Relaxed point defects in K2HgGeSe4 (I-42m)

Each is one defect in a periodic cell, named by the atoms that it adds and removes. Nearby atoms may have rearranged, and its site needn't be the most stable one. Unless it was free, the lattice is the bulk crystal's, which may come from another functional.

One Se vacancy (Ge6Hg6K12Se23, charge +2), loosely relaxed in r2SCAN+rVV10:
47
Lattice="7.9385 -7.9385 0 3.9692 -3.9692 10.3088 -3.9692 -11.9077 3.4363" pbc="T T T"
Se 6.507 -9.313 1.968
Se 1.286 -6.604 1.975
K 3.973 -15.723 3.387
K 0.042 -11.904 3.377
K 3.857 -7.877 3.442
Hg 4.019 -4.038 3.377
Hg 4.066 -11.934 3.467
Ge -0.037 -7.933 3.456
K -0.013 -4.072 3.453
Ge 7.454 -8.365 3.855
Se 1.372 -17.186 4.831
Se -1.313 -14.517 4.914
Se 1.291 -9.29 4.901
Se 6.602 -14.608 5.008
Se 6.561 -6.626 4.997
Se 2.626 -5.25 5.348
Se 2.679 -13.167 5.413
Se 5.357 -10.505 5.368
K 3.957 -15.877 6.863
Ge 4.005 -11.851 6.889
K 7.967 -11.932 6.892
K 0.062 -11.844 6.852
Hg 0.048 -8.028 6.919
K 3.901 -7.916 6.868
Se 5.352 -21.173 8.255
Se 5.322 -13.22 8.309
Se 2.698 -10.563 8.394
Se 1.326 -14.494 8.745
Se 6.665 -9.184 8.764
Se 6.626 -17.148 8.887
Se 9.295 -14.465 8.898
Hg 11.462 -12.447 10.013
Ge 0.015 -15.818 10.218
K 4.001 -15.713 10.32
Hg 4.01 -11.998 10.333
K 0.143 -11.863 10.32
K 7.766 -11.844 10.31
K 4.041 -8.084 10.297
Hg 4.258 -19.887 10.387
Ge 7.958 -15.808 10.367
Se 1.354 -17.175 11.671
Se 6.663 -22.46 11.78
Se 9.309 -17.16 11.768
Se 6.649 -14.524 11.869
Se 5.343 -18.42 12.265
Se 2.594 -13.23 12.309
Ge 3.995 -19.776 13.723

One Se vacancy (Ge6Hg6K12Se23, charge -2), relaxed in r2SCAN+rVV10:
47
Lattice="7.9385 -7.9385 0 3.9692 -3.9692 10.3088 -3.9692 -11.9077 3.4363" pbc="T T T"
Se 1.287 -6.598 1.926
Se 6.526 -9.252 2.151
K 3.962 -15.968 3.328
K 0.087 -11.976 3.289
Hg 4.101 -11.998 3.341
Ge -0.051 -7.968 3.332
Ge 0.006 -15.88 3.492
K 7.957 -11.859 3.488
K 3.957 -7.884 3.503
Hg 4.022 -4.076 3.57
Hg -3.065 -11.368 4.004
Se 1.264 -9.338 4.787
Se 6.547 -14.651 4.863
Se 9.226 -9.256 4.94
Se 1.357 -17.204 4.955
Se -1.245 -14.547 5.02
Se 6.403 -6.596 5.179
Se 2.609 -13.273 5.307
Se 5.226 -10.586 5.325
Se 2.566 -5.276 5.494
Ge 3.97 -19.573 6.839
K 3.892 -16.045 6.847
K -0.142 -11.911 6.786
Ge 3.914 -11.939 6.793
Hg 0.043 -8.015 6.784
K 7.932 -11.71 6.909
K 3.981 -7.959 6.947
Hg 7.879 -8.001 6.859
Ge 3.945 -3.966 7.032
Se 5.298 -13.293 8.192
Se 2.602 -10.648 8.309
Se 5.313 -5.324 8.338
Se 10.571 -10.583 8.435
Se 6.525 -17.241 8.74
Se 9.188 -14.57 8.71
Se 1.282 -14.531 8.9
Se 6.552 -9.279 8.983
K 7.754 -19.926 10.239
K 3.888 -15.967 10.249
Ge 7.877 -15.909 10.196
Hg 4.071 -11.996 10.217
K 8.216 -11.96 10.377
K 3.931 -7.502 10.395
Se 9.259 -17.251 11.596
Se 6.6 -14.612 11.721
Se 2.64 -13.252 12.12
Se 5.298 -18.571 12.286

One Se vacancy (Ge6Hg6K12Se23, charge +1, atomic moments summing to 0.7 μB), relaxed in r2SCAN+rVV10:
47
Lattice="7.9385 -7.9385 0 3.9692 -3.9692 10.3088 -3.9692 -11.9077 3.4363" pbc="T T T"
Se 6.54 -9.319 1.881
Se 1.295 -6.607 1.957
Ge 0.021 -15.813 3.435
K 3.978 -15.72 3.371
K 0.018 -11.899 3.378
Hg 4.062 -11.931 3.44
Ge -0.027 -7.937 3.441
K 3.89 -7.848 3.413
K 0.048 -4.059 3.431
Hg 4.032 -4.056 3.406
Ge 7.134 -8.734 4.13
Se 1.384 -17.186 4.842
Se -1.299 -14.52 4.949
Se 1.308 -9.298 4.875
Se 9.293 -9.298 4.928
Se 6.611 -14.605 4.982
Se 6.577 -6.621 4.993
Se 5.441 -10.425 5.284
Se 2.677 -13.161 5.371
Se 2.641 -5.267 5.375
K 3.969 -15.92 6.852
K 0.004 -11.89 6.867
K 7.976 -11.872 6.877
Ge 3.988 -11.848 6.901
Hg 0.114 -7.996 6.904
K 3.989 -7.905 6.875
Se 5.324 -13.236 8.311
Se 2.663 -10.56 8.414
Se 1.35 -14.505 8.751
Se 9.279 -14.483 8.84
Se 6.657 -9.181 8.807
Se 6.616 -17.168 8.854
Hg 11.519 -12.271 10.093
Ge 0.028 -15.817 10.236
K 3.995 -15.781 10.3
Ge 7.948 -15.822 10.32
Hg 4.028 -11.99 10.316
K 0.099 -11.866 10.294
K 7.824 -11.861 10.296
K 4.019 -7.981 10.299
Hg 4.213 -19.77 10.361
Se 6.668 -22.421 11.748
Se 9.3 -17.167 11.739
Se 1.353 -17.145 11.708
Se 6.638 -14.536 11.83
Se 5.336 -18.413 12.304
Se 2.598 -13.228 12.295

One Se vacancy (Ge6Hg6K12Se23, charge -1, atomic moments summing to 0.7 μB), relaxed in r2SCAN+rVV10:
47
Lattice="7.9385 -7.9385 0 3.9692 -3.9692 10.3088 -3.9692 -11.9077 3.4363" pbc="T T T"
Se 1.297 -6.603 1.954
Se 6.429 -9.403 2.093
K 3.939 -15.816 3.312
K 0.021 -11.962 3.31
Ge 7.831 -7.969 3.342
Hg 4.097 -11.941 3.377
Ge -0.062 -7.958 3.367
Ge -0.008 -15.856 3.46
K 7.955 -11.936 3.496
K 3.921 -7.904 3.499
Hg 4.033 -4.065 3.528
Hg -3.246 -11.21 4.055
Se 1.26 -9.339 4.8
Se 1.356 -17.188 4.903
Se 6.56 -14.635 4.908
Se 9.266 -9.277 4.867
Se -1.283 -14.549 4.999
Se 6.544 -6.632 4.982
Se 2.618 -13.247 5.341
Se 5.247 -10.588 5.388
Se 2.62 -5.278 5.486
K 3.957 -16.001 6.798
K -0.064 -11.913 6.795
Ge 3.917 -11.928 6.839
Hg 0.096 -8 6.818
Hg 7.926 -8.02 6.838
K 7.945 -11.806 6.915
K 4.025 -7.931 6.927
Se 5.287 -13.284 8.242
Se 2.623 -10.615 8.349
Se 6.552 -17.236 8.761
Se 9.201 -14.564 8.755
Se 1.287 -14.552 8.885
Se 6.578 -9.264 8.907
K 7.829 -19.899 10.242
K 3.909 -15.945 10.244
Ge 7.874 -15.893 10.234
Hg 4.071 -11.971 10.256
K 3.944 -7.675 10.349
K 8.099 -11.94 10.357
Ge -0.016 -15.856 10.475
Se 9.243 -17.238 11.643
Se 1.346 -17.192 11.816
Se 6.578 -14.604 11.754
Se 6.604 -22.459 11.887
Se 5.263 -18.533 12.245
Se 2.614 -13.23 12.168

One Hg vacancy (Ge6Hg5K12Se24, charge -2), loosely relaxed in r2SCAN+rVV10:
47
Lattice="7.9385 -7.9385 0 3.9692 -3.9692 10.3088 -3.9692 -11.9077 3.4363" pbc="T T T"
Se 5.283 -5.285 1.549
Se 2.655 -2.662 1.667
Se 1.341 -6.57 1.927
Se 6.544 -9.294 2.143
Hg 4.016 -12.056 3.343
Ge -0.034 -7.938 3.321
Ge 7.916 -7.917 3.435
K 3.984 -16.241 3.452
K -0.535 -11.895 3.451
K 3.968 -7.88 3.477
K 0.012 -3.978 3.46
Ge -0.028 -15.842 3.559
Hg 4.045 -4.054 3.594
Se 1.283 -9.35 4.725
Se 6.583 -14.614 4.846
Se 6.641 -6.641 5.039
Se 2.614 -13.235 5.329
Se 5.253 -10.584 5.299
Se 2.597 -5.291 5.465
Se 5.319 -18.445 5.577
Ge 3.948 -11.899 6.795
Hg 0.041 -8.091 6.752
K 3.877 -15.884 6.908
K 0.001 -11.951 6.891
K 7.928 -11.784 6.86
K 4.024 -7.963 6.875
Ge 3.957 -3.956 7
Se 5.326 -13.246 8.215
Se 2.666 -10.596 8.332
Se 5.285 -21.157 8.391
Se 9.229 -14.536 8.651
Se 6.602 -17.179 8.771
Se 1.319 -14.509 8.899
Se 6.576 -9.231 8.969
Ge 7.953 -15.83 10.206
Hg 4.188 -11.886 10.217
K 7.867 -19.824 10.311
K 3.997 -15.895 10.321
K 8.3 -11.927 10.326
K 3.954 -7.423 10.32
Hg 4.04 -19.897 10.406
Se 9.341 -17.162 11.62
Se 1.38 -17.254 11.655
Se 6.676 -14.529 11.74
Se 6.588 -22.457 11.778
Se 2.647 -13.177 12.086
Se 5.272 -18.467 12.412

One Hg vacancy (Ge6Hg5K12Se24, charge -1, atomic moments summing to 0.6 μB), relaxed in r2SCAN+rVV10:
47
Lattice="7.9385 -7.9385 0 3.9692 -3.9692 10.3088 -3.9692 -11.9077 3.4363" pbc="T T T"
Se 5.285 -5.291 1.538
Se 2.646 -2.655 1.65
Se 1.333 -6.577 1.922
Se 6.595 -9.24 2.141
Hg 4.028 -12.054 3.335
Ge -0.036 -7.945 3.325
K 3.977 -16.166 3.446
K -0.457 -11.9 3.44
K 3.956 -7.87 3.476
Ge 7.92 -7.919 3.545
K 0.017 -3.992 3.461
Ge -0.028 -15.842 3.557
Hg 4.033 -4.051 3.562
Se 1.281 -9.351 4.734
Se 6.58 -14.622 4.853
Se 2.62 -13.226 5.303
Se 5.264 -10.574 5.301
Se 2.595 -5.299 5.442
Se 5.264 -18.502 5.563
Ge 3.946 -11.899 6.785
Hg 0.034 -8.097 6.759
K 3.863 -15.871 6.901
K 0.013 -11.964 6.887
K 7.92 -11.817 6.864
K 3.988 -7.973 6.872
Ge 3.95 -3.953 6.936
Se 5.317 -13.244 8.208
Se 2.667 -10.598 8.321
Se 5.303 -21.171 8.443
Se 2.66 -18.526 8.529
Se 9.229 -14.534 8.651
Se 6.595 -17.183 8.792
Se 1.32 -14.513 8.871
Se 6.573 -9.231 8.967
Ge 7.959 -15.825 10.207
Hg 4.179 -11.886 10.215
K 7.902 -19.819 10.315
K 4.006 -15.847 10.322
K 8.226 -11.918 10.314
K 3.96 -7.496 10.307
Hg 4.055 -19.902 10.446
Se 1.359 -17.233 11.645
Se 9.35 -17.159 11.611
Se 6.687 -14.521 11.738
Se 6.616 -22.484 11.787
Se 2.637 -13.185 12.1
Se 5.276 -18.462 12.414

One Ge vacancy (Ge5Hg6K12Se24, charge -4), loosely relaxed in r2SCAN+rVV10:
47
Lattice="7.9385 -7.9385 0 3.9692 -3.9692 10.3088 -3.9692 -11.9077 3.4363" pbc="T T T"
Ge 3.956 -3.961 0.055
Hg 7.895 -7.953 1.36
Se 5.269 -5.271 1.598
Se 2.693 -2.699 1.674
Se 6.18 -9.671 1.767
Se 1.296 -6.606 1.872
Hg 3.974 -12.087 3.322
Ge -0.018 -7.923 3.35
K 3.995 -7.883 3.393
K 0.033 -3.945 3.415
K 3.969 -15.967 3.465
K -0.183 -11.926 3.474
Se 1.38 -9.272 4.748
Se 6.668 -14.512 4.868
Se 5.634 -18.144 5.226
Se 5.281 -10.554 5.21
Se 2.652 -13.184 5.404
Se 2.615 -5.266 5.696
Ge 4.03 -11.821 6.795
Hg 0.318 -7.838 6.751
K 4.005 -15.866 6.87
K 0.007 -11.829 6.888
K 8.014 -11.408 6.928
K 4.385 -7.856 6.927
Hg 0.099 -15.914 7.143
Ge 3.948 -3.958 7.264
Hg 3.993 -19.803 8.137
Se 5.414 -13.167 8.19
Se 5.689 -21.534 8.295
Se 2.266 -18.12 8.335
Se 2.74 -10.507 8.295
Se 5.254 -5.292 8.649
Se 6.587 -17.186 8.66
Se 10.579 -10.614 8.718
Se 9.238 -14.557 8.817
Se 6.564 -9.28 9.019
Se 1.313 -14.506 9.155
Ge 7.856 -15.935 10.209
Hg 3.974 -12.091 10.213
K 7.941 -11.932 10.335
K 3.962 -7.855 10.347
K 7.405 -19.922 10.404
K 3.88 -16.331 10.394
Se 9.178 -17.351 11.614
Se 6.495 -14.687 11.721
Se 2.625 -13.217 12.165
Se 5.316 -18.458 12.487

One Ge vacancy (Ge5Hg6K12Se24, charge -3, atomic moments summing to 0.6 μB), relaxed in r2SCAN+rVV10:
47
Lattice="7.9385 -7.9385 0 3.9692 -3.9692 10.3088 -3.9692 -11.9077 3.4363" pbc="T T T"
Se 2.656 -2.661 1.567
Hg 7.924 -7.947 1.699
Se 6.194 -9.652 1.842
Se 1.327 -6.585 1.893
Hg 4.053 -12.093 3.362
K -0.187 -11.911 3.434
Ge 0.005 -7.914 3.357
K 4.036 -7.837 3.43
K 0.022 -3.929 3.427
K 3.985 -15.965 3.451
Se 1.389 -9.267 4.758
Se 6.667 -14.516 4.863
Se 1.311 -17.183 4.98
Se 5.644 -18.109 5.297
Se 5.27 -10.578 5.301
Se 6.183 -6.183 5.272
Se 2.635 -13.215 5.377
Se 2.574 -5.253 5.515
Ge 3.978 -11.883 6.827
Hg 0.145 -7.94 6.774
K 3.897 -15.911 6.888
K -0.029 -11.877 6.881
K 3.955 -8.014 6.884
Hg 0.023 -15.875 6.987
K 8.021 -11.534 6.966
Se 5.416 -5.427 8.143
Se 5.38 -13.231 8.213
Se 5.634 -21.504 8.388
Se 2.664 -10.612 8.354
Hg 3.947 -19.799 8.628
Se 6.588 -17.192 8.722
Se 10.75 -10.761 8.689
Se 9.235 -14.56 8.754
Se 6.572 -9.267 8.939
Se 1.294 -14.467 8.957
Ge 7.907 -15.907 10.233
Hg 4.069 -12.032 10.246
K 4.027 -15.88 10.317
K 7.997 -11.929 10.329
Ge 7.92 -7.921 10.283
K 3.971 -7.805 10.309
K 7.542 -19.936 10.414
Ge -0.018 -15.856 10.451
Se 9.235 -17.325 11.625
Se 6.605 -14.634 11.775
Se 2.65 -13.203 12.161
Se 5.304 -18.459 12.405

One interstitial Se atom (Ge6Hg6K12Se25, charge -2), loosely relaxed in r2SCAN+rVV10:
49
Lattice="7.9385 -7.9385 0 3.9692 -3.9692 10.3088 -3.9692 -11.9077 3.4363" pbc="T T T"
Hg 0.158 -0.158 0.091
Se 5.251 -5.368 1.59
Se 2.36 -2.498 1.837
Se 1.188 -6.656 1.939
Se 6.519 -9.141 1.984
K 3.689 -16.039 3.276
Ge -0.175 -8.099 3.3
K -0.012 -12.109 3.37
Hg 3.857 -12.089 3.393
K 7.673 -11.785 3.372
Ge 0.041 -15.592 3.504
K 3.888 -7.878 3.461
Se 6.227 -14.763 4.572
Se 1.223 -9.447 4.671
Se 9.202 -9.225 4.945
Se 6.575 -6.581 5.007
Se 5.132 -10.552 5.299
Se 2.531 -13.266 5.42
Se 3.014 -5.344 5.445
Se 5.245 -18.454 5.455
Se 0.562 -5.893 5.463
K 3.873 -15.92 6.826
Hg 0.109 -15.662 6.777
K -0.097 -11.866 6.85
Ge 3.898 -11.894 6.822
Ge 3.904 -19.777 6.941
Hg 0.249 -8.172 6.924
K 7.803 -11.31 7.029
K 4.073 -7.981 7
Se 5.342 -13.237 8.159
Se 2.62 -10.615 8.354
Se 6.722 -17.131 8.811
Se 1.407 -14.487 8.843
Se 6.545 -9.138 8.901
Se 9.444 -14.453 9.032
K 4.076 -15.817 10.223
Hg 4.142 -12.018 10.237
K 0.031 -11.896 10.245
Ge 8.041 -15.794 10.334
K 7.927 -11.827 10.327
Ge 0.169 -15.814 10.4
K 4.025 -7.961 10.427
Hg 4.104 -19.749 10.469
Se 6.691 -22.543 11.837
Se 5.661 -18.158 11.79
Se 1.47 -17.201 11.826
Se 9.286 -17.216 11.789
Se 6.659 -14.496 11.792
Se 2.572 -13.388 12.062

One interstitial K atom (Ge6Hg6K13Se24, charge +1), loosely relaxed in r2SCAN+rVV10:
49
Lattice="7.9385 -7.9385 0 3.9692 -3.9692 10.3088 -3.9692 -11.9077 3.4363" pbc="T T T"
Hg 7.884 -8.001 0.034
Se 1.471 -6.673 1.905
Se 6.654 -9.293 2.03
Hg 2.47 -12.541 3.149
K 4.06 -15.869 3.381
Ge 0.063 -7.933 3.357
K 0.634 -4.012 3.425
K 5.422 -11.88 3.453
K -0.571 -11.805 3.466
Ge 0.091 -15.81 3.572
K 4.03 -7.942 3.551
Se 1.321 -9.348 4.806
Se 1.493 -17.168 4.918
Se 6.749 -14.502 4.858
Se -1.141 -14.5 5.083
Se 5.233 -18.462 5.41
Se 2.747 -5.259 5.411
Se 2.809 -13.214 5.547
Se 5.44 -10.168 5.799
Hg 7.593 -8.267 6.825
Hg 0.077 -8.024 6.813
Ge 3.983 -19.798 6.913
K 4.074 -15.843 6.901
K 8.013 -11.938 6.876
K 0.081 -11.846 6.871
Ge 4.109 -11.688 6.95
Hg 0.376 -15.951 6.985
K 3.728 -7.863 7.011
Se 5.405 -13.205 8.271
Se 5.312 -21.126 8.351
Se 2.692 -18.485 8.417
Se 10.582 -10.592 8.426
Se 5.285 -5.316 8.36
Se 2.667 -10.604 8.479
Se 6.541 -17.181 8.709
Se 9.221 -14.522 8.797
Se 1.381 -14.469 8.953
Se 6.679 -9.214 9.037
K 7.671 -19.905 10.229
Ge 8.002 -16.016 10.187
K 4.019 -15.849 10.339
Hg 4.128 -12.008 10.265
K 4.009 -7.868 10.349
Ge 0.033 -15.838 10.367
K 8.013 -11.915 10.362
Se 9.338 -17.523 11.323
Se 6.788 -14.634 11.769
Se 5.212 -18.499 12.222
Se 2.647 -13.151 12.19

One interstitial K atom (Ge6Hg6K13Se24, charge +2, atomic moments summing to 0.7 μB), relaxed in r2SCAN+rVV10:
49
Lattice="7.9385 -7.9385 0 3.9692 -3.9692 10.3088 -3.9692 -11.9077 3.4363" pbc="T T T"
Hg 7.912 -7.96 0.045
Se 1.459 -6.642 1.898
Se 6.645 -9.271 2.031
Hg 2.461 -12.622 3.237
K 5.444 -11.89 3.348
Ge 0.039 -7.909 3.341
K 4.043 -15.988 3.41
K 0.665 -3.99 3.417
K -0.56 -11.766 3.462
K 4.017 -7.888 3.546
Ge 0.094 -15.828 3.586
Se 6.701 -14.486 4.824
Se 1.314 -9.331 4.771
Se 1.468 -17.185 4.953
Se -1.116 -14.475 5.071
Se 5.239 -18.461 5.436
Se 2.738 -5.233 5.421
Se 2.724 -13.218 5.667
Se 5.343 -10.226 5.818
Hg 7.567 -8.281 6.833
Hg 0.083 -8.022 6.761
Ge 3.966 -19.792 6.928
K 4.047 -15.869 6.924
K 7.99 -11.931 6.872
K 0.035 -11.843 6.902
Hg 0.374 -15.919 7.002
Ge 4.08 -11.742 7.013
K 3.779 -7.799 6.989
Se 5.395 -13.237 8.313
Se 5.275 -21.139 8.367
Se 2.675 -18.488 8.444
Se 10.554 -10.606 8.441
Se 2.618 -10.463 8.513
Se 6.552 -17.215 8.666
Se 9.218 -14.506 8.739
Se 1.387 -14.451 8.967
Se 6.675 -9.227 9.041
Ge 8.014 -16.023 10.083
K 7.617 -19.947 10.253
K 4.036 -15.883 10.346
Hg 4.22 -12.041 10.298
K 4.096 -7.72 10.324
Ge 0.025 -15.817 10.376
K 8.034 -11.929 10.375
Se 9.494 -17.576 11.1
Se 1.33 -17.185 11.803
Se 6.888 -14.753 11.795
Se 2.644 -13.13 12.148
Se 5.248 -18.526 12.241

One interstitial Hg atom (Ge6Hg7K12Se24, charge +2), relaxed in r2SCAN+rVV10:
49
Lattice="7.9385 -7.9385 0 3.9692 -3.9692 10.3088 -3.9692 -11.9077 3.4363" pbc="T T T"
Se 2.617 -2.705 1.539
Se 1.283 -6.544 1.908
Se 6.558 -9.172 1.977
Hg 4.014 -11.943 3.329
Ge -0.059 -7.876 3.338
K 3.936 -15.836 3.373
K -0.14 -11.882 3.428
K 7.91 -11.811 3.411
K 3.976 -7.751 3.377
Hg -3.891 -11.935 3.497
Se 1.398 -9.253 4.652
Se 1.348 -17.18 4.792
Se 6.558 -14.502 4.831
Se 5.175 -10.452 5.246
Se 2.615 -13.181 5.306
Se 5.325 -18.456 5.414
Se 2.567 -5.138 5.355
Hg 8.426 -14.39 6.557
Ge 3.899 -11.791 6.736
Hg 0.369 -15.802 6.799
K 4.034 -15.795 6.817
K -0.106 -12.346 6.816
K 4.075 -7.863 6.828
Ge 3.918 -19.73 6.863
K 7.849 -11.26 6.866
Ge 3.876 -3.902 6.944
Hg 0.664 -9.302 7.131
Se 5.34 -13.094 8.143
Se 5.207 -21.05 8.348
Se 2.619 -18.379 8.345
Se 5.226 -5.267 8.328
Se 2.633 -10.601 8.38
Se 6.562 -17.107 8.721
Se 6.534 -9.137 8.814
Se 1.274 -14.525 8.886
Se 9.335 -14.447 8.937
K 7.799 -19.794 10.266
Hg 3.958 -19.641 10.316
K 3.905 -15.914 10.296
Ge 7.834 -15.811 10.256
K 7.933 -11.835 10.272
K 3.97 -7.92 10.332
Hg 4.345 -12.29 10.382
Se 9.207 -17.161 11.642
Se 6.528 -14.504 11.72
Se 6.605 -22.425 11.887
Se 2.58 -13.168 12.189
Se 5.261 -18.405 12.294
Ge 3.925 -19.78 13.719

One interstitial Hg atom (Ge6Hg7K12Se24, charge +1, atomic moments summing to 0.7 μB), relaxed in r2SCAN+rVV10:
49
Lattice="7.9385 -7.9385 0 3.9692 -3.9692 10.3088 -3.9692 -11.9077 3.4363" pbc="T T T"
Se 2.608 -2.694 1.533
Se 1.277 -6.531 1.891
Se 6.557 -9.158 1.964
Hg 3.994 -11.937 3.348
Ge -0.043 -7.908 3.326
K 3.946 -15.823 3.377
K -0.19 -11.92 3.379
K 7.896 -11.814 3.396
K 3.962 -7.768 3.382
Hg -3.9 -11.929 3.475
Se 1.408 -9.39 4.474
Se 1.351 -17.172 4.799
Se 6.559 -14.476 4.757
Se 2.636 -13.219 5.332
Se 5.185 -10.452 5.28
Se 5.333 -18.471 5.397
Se 2.559 -5.135 5.357
Hg 8.407 -14.488 6.623
Hg 0.315 -15.83 6.815
K 4.119 -15.822 6.826
K -0.078 -12.295 6.809
Ge 3.917 -11.816 6.753
K 3.982 -7.862 6.836
Ge 3.925 -19.736 6.859
K 7.869 -11.308 6.868
Ge 3.886 -3.891 6.915
Hg 0.686 -9.217 7.083
Se 5.366 -13.111 8.161
Se 5.224 -21.062 8.339
Se 2.618 -18.383 8.338
Se 5.23 -5.266 8.3
Se 2.639 -10.628 8.375
Se 6.553 -17.159 8.838
Se 6.534 -9.124 8.794
Se 1.291 -14.512 8.863
Se 9.336 -14.293 9.099
K 7.86 -19.78 10.28
Hg 3.977 -19.643 10.3
K 3.924 -15.882 10.29
Ge 7.855 -15.778 10.275
K 7.851 -11.783 10.32
K 3.948 -7.93 10.318
Hg 4.3 -12.234 10.357
Se 9.226 -17.14 11.683
Se 6.518 -14.513 11.784
Se 6.617 -22.413 11.868
Se 2.555 -13.162 12.157
Se 5.265 -18.417 12.288
Ge 3.924 -19.779 13.719

One interstitial Ge atom (Ge7Hg6K12Se24, charge +4), loosely relaxed in r2SCAN+rVV10:
49
Lattice="7.9385 -7.9385 0 3.9692 -3.9692 10.3088 -3.9692 -11.9077 3.4363" pbc="T T T"
Ge 3.832 -3.99 0.038
Se 5.274 -5.299 1.382
Se 2.497 -2.755 1.632
Se 6.436 -8.987 1.681
Se 1.444 -6.596 2.215
K 7.301 -11.459 3.25
Ge 7.664 -7.716 3.237
K 3.954 -8.387 3.426
K 3.871 -15.732 3.472
K -0.095 -12.016 3.526
Hg 3.844 -12.034 3.465
Ge 0.048 -8.088 3.489
Ge 1.495 -5.52 4.358
Se 8.927 -9.039 4.767
Se 7.13 -14.346 4.99
Se 1.308 -9.43 4.956
Se 3.901 -5.629 4.998
Se 6.38 -6.556 5.083
Se 5.167 -18.324 5.337
Se 5.139 -10.598 5.445
Se 2.544 -13.234 5.477
Hg 0.657 -15.284 6.566
K -0.19 -11.815 6.912
K 7.794 -11.743 6.939
K 4.108 -15.784 6.972
Ge 3.855 -11.876 6.955
Hg 7.995 -8.074 6.989
Hg 0.436 -8.229 7.111
K 3.983 -8.064 7.086
Se 10.58 -10.752 8.093
Se 5.253 -13.153 8.396
Se 2.525 -10.605 8.475
Se 6.552 -17.134 8.818
Se 9.229 -14.478 8.948
Se 1.453 -14.362 8.902
Se 6.499 -9.279 8.861
Hg 3.518 -12.386 10.215
K 7.703 -19.79 10.328
Ge 0.293 -15.862 10.323
K 7.761 -11.882 10.33
K 4.021 -15.93 10.374
Ge 7.842 -15.834 10.361
K 3.884 -8.031 10.363
Se 1.446 -17.224 11.834
Se 9.142 -17.23 11.794
Se 6.502 -14.576 11.876
Se 5.155 -18.513 12.31
Se 2.526 -13.222 12.427
Hg 0.126 -15.794 13.639

One interstitial Ge atom (Ge7Hg6K12Se24, charge +2), relaxed in r2SCAN+rVV10:
49
Lattice="7.9385 -7.9385 0 3.9692 -3.9692 10.3088 -3.9692 -11.9077 3.4363" pbc="T T T"
Hg 7.855 -8.055 0.077
Se 5.317 -5.36 1.421
Se 1.294 -6.55 1.852
Se 6.574 -9.306 2.065
Hg 2.822 -12.315 3.294
Ge -0.127 -7.756 3.312
Ge 6.25 -12.214 3.447
K -0.425 -11.719 3.373
K 3.91 -7.913 3.442
K 3.931 -15.985 3.459
Ge 0.047 -15.797 3.474
Ge 7.908 -7.915 3.492
K 1.237 -3.854 3.497
Se 6.519 -14.368 4.844
Se 1.16 -9.164 4.765
Se -1.071 -14.384 4.913
Se 6.576 -6.611 4.964
Se 5.16 -10.721 5.17
Se 5.237 -18.527 5.43
Se 2.81 -5.424 5.54
Se 2.55 -13.408 5.551
Ge 3.952 -11.957 6.823
K 7.977 -11.821 6.801
K 4.149 -15.924 6.926
K -0.021 -11.894 6.866
K 4.175 -7.995 6.936
Hg 7.831 -8.002 6.932
Hg 0.591 -16.11 7.031
Hg 0.429 -8.198 7.011
Se 5.355 -13.211 8.262
Se 2.676 -10.57 8.256
Se 5.308 -21.033 8.441
Se 10.573 -10.617 8.429
Se 5.302 -5.317 8.451
Se 6.617 -17.153 8.824
Se 9.25 -14.508 8.906
Se 6.603 -9.21 8.935
Se 1.334 -14.512 8.951
Hg 4.036 -11.972 10.215
K 7.811 -19.872 10.297
K 3.935 -15.957 10.323
Ge 7.832 -15.78 10.316
K 7.905 -11.885 10.292
Ge 0.028 -15.901 10.426
K 3.953 -7.879 10.475
Se 8.995 -17.26 11.805
Se 6.501 -14.473 11.816
Se 5.32 -18.498 12.238
Se 2.532 -13.059 12.153

One interstitial Ge atom (Ge7Hg6K12Se24, charge +3, atomic moments summing to 0.7 μB), relaxed in r2SCAN+rVV10:
49
Lattice="7.9385 -7.9385 0 3.9692 -3.9692 10.3088 -3.9692 -11.9077 3.4363" pbc="T T T"
Se 5.422 -5.485 1.38
Se 6.549 -9.262 1.741
Se 1.278 -6.301 2.161
Ge 7.989 -8.162 3.259
Hg 3.443 -12.127 3.437
Ge 1.821 -4.065 3.442
K 3.989 -15.79 3.498
K -0.082 -11.869 3.458
K 6.744 -11.829 3.519
K 4.018 -8.019 3.457
Ge 0.011 -7.761 3.623
Se 9.213 -9.673 4.676
Se 1.368 -9.197 4.915
Se -1.148 -14.679 5.048
Se 6.639 -14.512 5.154
Se 5.352 -18.648 5.335
Se 2.812 -5.29 5.313
Se 2.591 -13.281 5.571
Se 5.054 -10.415 5.578
Hg 1.144 -15.874 6.816
K 4.398 -15.956 6.893
K 7.902 -11.896 6.877
K -0.019 -11.832 6.948
Ge 3.888 -11.82 7.002
Hg 0.168 -8.068 7.001
K 3.745 -7.953 7.038
Hg 7.54 -7.789 7.009
Se 5.333 -5.338 8.208
Se 2.839 -18.682 8.251
Se 5.276 -13.185 8.386
Se 2.544 -10.62 8.562
Se 6.555 -17.216 8.857
Se 9.21 -14.517 8.941
Se 1.385 -14.434 8.873
Se 6.558 -9.323 8.897
K 7.724 -19.852 10.325
K 3.992 -15.88 10.306
Ge 7.837 -15.866 10.342
Ge 0.055 -15.813 10.303
Hg 3.768 -12.235 10.319
K 7.799 -11.962 10.323
Ge 7.987 -8.085 10.315
K 3.874 -7.993 10.415
Se 6.638 -22.513 11.773
Se 9.019 -17.301 11.778
Se 6.527 -14.525 11.854
Se 5.219 -18.545 12.331
Se 2.669 -13.071 12.451
Hg 0.104 -15.917 13.643
